Trigonal Ba3Au2Hg2As4 from first principles

Ba3Au2Hg2As4 was modelled from Ba3Au2Zn2As4 (P-3m1; itself a constructed crystal) by replacing Zn by Hg.

How was it computed?
We optimised the atoms and lattice with plane-wave r2SCAN in our DFT code, keeping the symmetry. For comparison we relaxed it with the hybrid HSE06 (our DFT code), PBEsol (our DFT code) and the machine-learned potential MACE-MPA-0.

Computing times, on virtual CPUs of a shared AMD EPYC server
Method | k-points | One run
r2SCAN (our DFT code) | 9×9×2 | 1.8 min on 1 CPU
PBEsol (our DFT code) | 9×9×2 | 64 s on 1 CPU
TPSS (VASP) | 9×9×2 | not given
TASK (VASP) | 9×9×2 | not given
revPBE0 (our DFT code) | 4×4×1 | 38 s on 2 CPUs
HSE06 (our DFT code) | 9×9×2 | 43 s on 12 CPUs
MACE-MPA-0 | n/a | under 1 s on 1 CPU
One run is the wall time to compute the 11-atom cell from scratch, at fixed geometry with those k-points, plus any analysis of its bands, orbitals and charges, which differs between methods. Semilocal runs correct the energies, forces and stresses of revPBE0 (our DFT code) for a coarse k-mesh, and a single run's time leaves them out.

Where are the atoms?
The crystal is trigonal (P-3m1). Its primitive cell in extended XYZ format, in Å:
11
Lattice="3.964 2.2886 0 -3.964 2.2886 0 0 0 16.8102" pbc="T T T"
Hg -1.321 2.289 9.56
Hg 1.321 2.289 7.25
As -1.321 2.289 6.606
As 1.321 2.289 10.204
As -1.321 2.289 14.531
As 1.321 2.289 2.279
Ba 0 0 0
Ba 0 0 4.569
Ba 0 0 12.241
Au -1.321 2.289 2.294
Au 1.321 2.289 14.516

What does the calculation predict?
Property | r2SCAN | HSE06 | PBEsol | MACE-MPA-0
Formation energy (eV/atom) | −0.852 | −0.824 | −0.740 | −0.710
Volume per atom (Å³) | 27.73 | 27.62 | 26.65 | 28.31
Bulk modulus (GPa) | n/a | 52 | 56 | 48
Shear modulus (GPa) | n/a | 28 | 23 | 26
Debye temperature from elasticity (K) | n/a | 201 | 183 | 195
Highest TO phonon at Γ (cm⁻¹) | 146 | 150 | 154 | 150

It has no band gap in r2SCAN. It has none in HSE06 either. revPBE0 typically makes a semiconductor's gap 0.6 eV too wide. The hybrid revPBE0 in our DFT code disagrees on the band gap, giving 0.81 eV.

What is known of its stability?
At 0 K, r2SCAN finds no imaginary vibration at the zone centre.